Tetragonal Ti6Si2C from first principles

This crystal was derived from Ti6Ga2C (P4/mmm; itself a constructed crystal) by replacing Ga by Si.

How was it computed?
We optimised the atoms and lattice with plane-wave r2SCAN in our DFT code, keeping the symmetry. For comparison we relaxed it with the hybrid HSE06 (our DFT code) and PBEsol (our DFT code).

Computing times, on virtual CPUs of a shared AMD EPYC server
Method | k-points | One run
r2SCAN (our DFT code) | 7×7×4 | 17 s on 1 CPU
r2SCAN (VASP) | 7×7×4 | not given
PBEsol (our DFT code) | 7×7×4 | 19 s on 1 CPU
r2SCAN (our DFT code, second run) | 7×7×4 | 16 s on 1 CPU
HISS (our DFT code) | 7×7×4 | 50 s on 4 CPUs
HSE06 (our DFT code) | 7×7×4 | 53 s on 4 CPUs
One run is the wall time to compute the 9-atom cell from scratch, at fixed geometry with those k-points, plus any analysis of its bands, orbitals and charges, which differs between methods.

A machine-learned potential finds that this structure, once disturbed, distorts and gains at least 30 meV per atom. The formation energy's elemental references include diamond-cubic C. HSE06 tends to make a metal's bands too wide and its moments too large, so a GGA is often nearer to measurement. The density of states is a broadened average over interpolated bands, and can be 20% or more from the value at the Fermi level itself.

Where are the atoms?
data_Ti6Si2C
_symmetry_space_group_name_H-M 'P4/mmm'
_symmetry_Int_Tables_number 123
_cell_length_a 4.122
_cell_length_b 4.122
_cell_length_c 7.758
_cell_angle_alpha 90
_cell_angle_beta 90
_cell_angle_gamma 90
loop_
_atom_site_label
_atom_site_fract_x
_atom_site_fract_y
_atom_site_fract_z
C1 0 0 0
Ti1 0 0.5 0.5
Ti2 0 0.5 0
Ti3 0 0 0.2676
Si1 0.5 0.5 0.2614

What is known of its stability?
At 0 K, PBEsol finds no imaginary vibration at the zone centre.

What does the calculation predict?
Property | Method and value
Formation energy (eV/atom) | r2SCAN gives −0.589, HSE06 gives −0.587, PBEsol gives −0.595
Volume per atom (Å³) | r2SCAN gives 14.64, HSE06 gives 14.50, PBEsol gives 14.30
Bulk modulus (GPa) | HSE06 gives 161, PBEsol gives 153
Density of states at E_F (states/eV per atom) | r2SCAN gives 0.95, HSE06 gives 0.65, PBEsol gives 1.09
Shear modulus (GPa) | HSE06 gives 75, PBEsol gives 71
Debye temperature from elasticity (K) | HSE06 gives 556, PBEsol gives 537

It has no band gap in r2SCAN, and the states at the Fermi level are mainly Ti d. It has none in HISS or HSE06 either.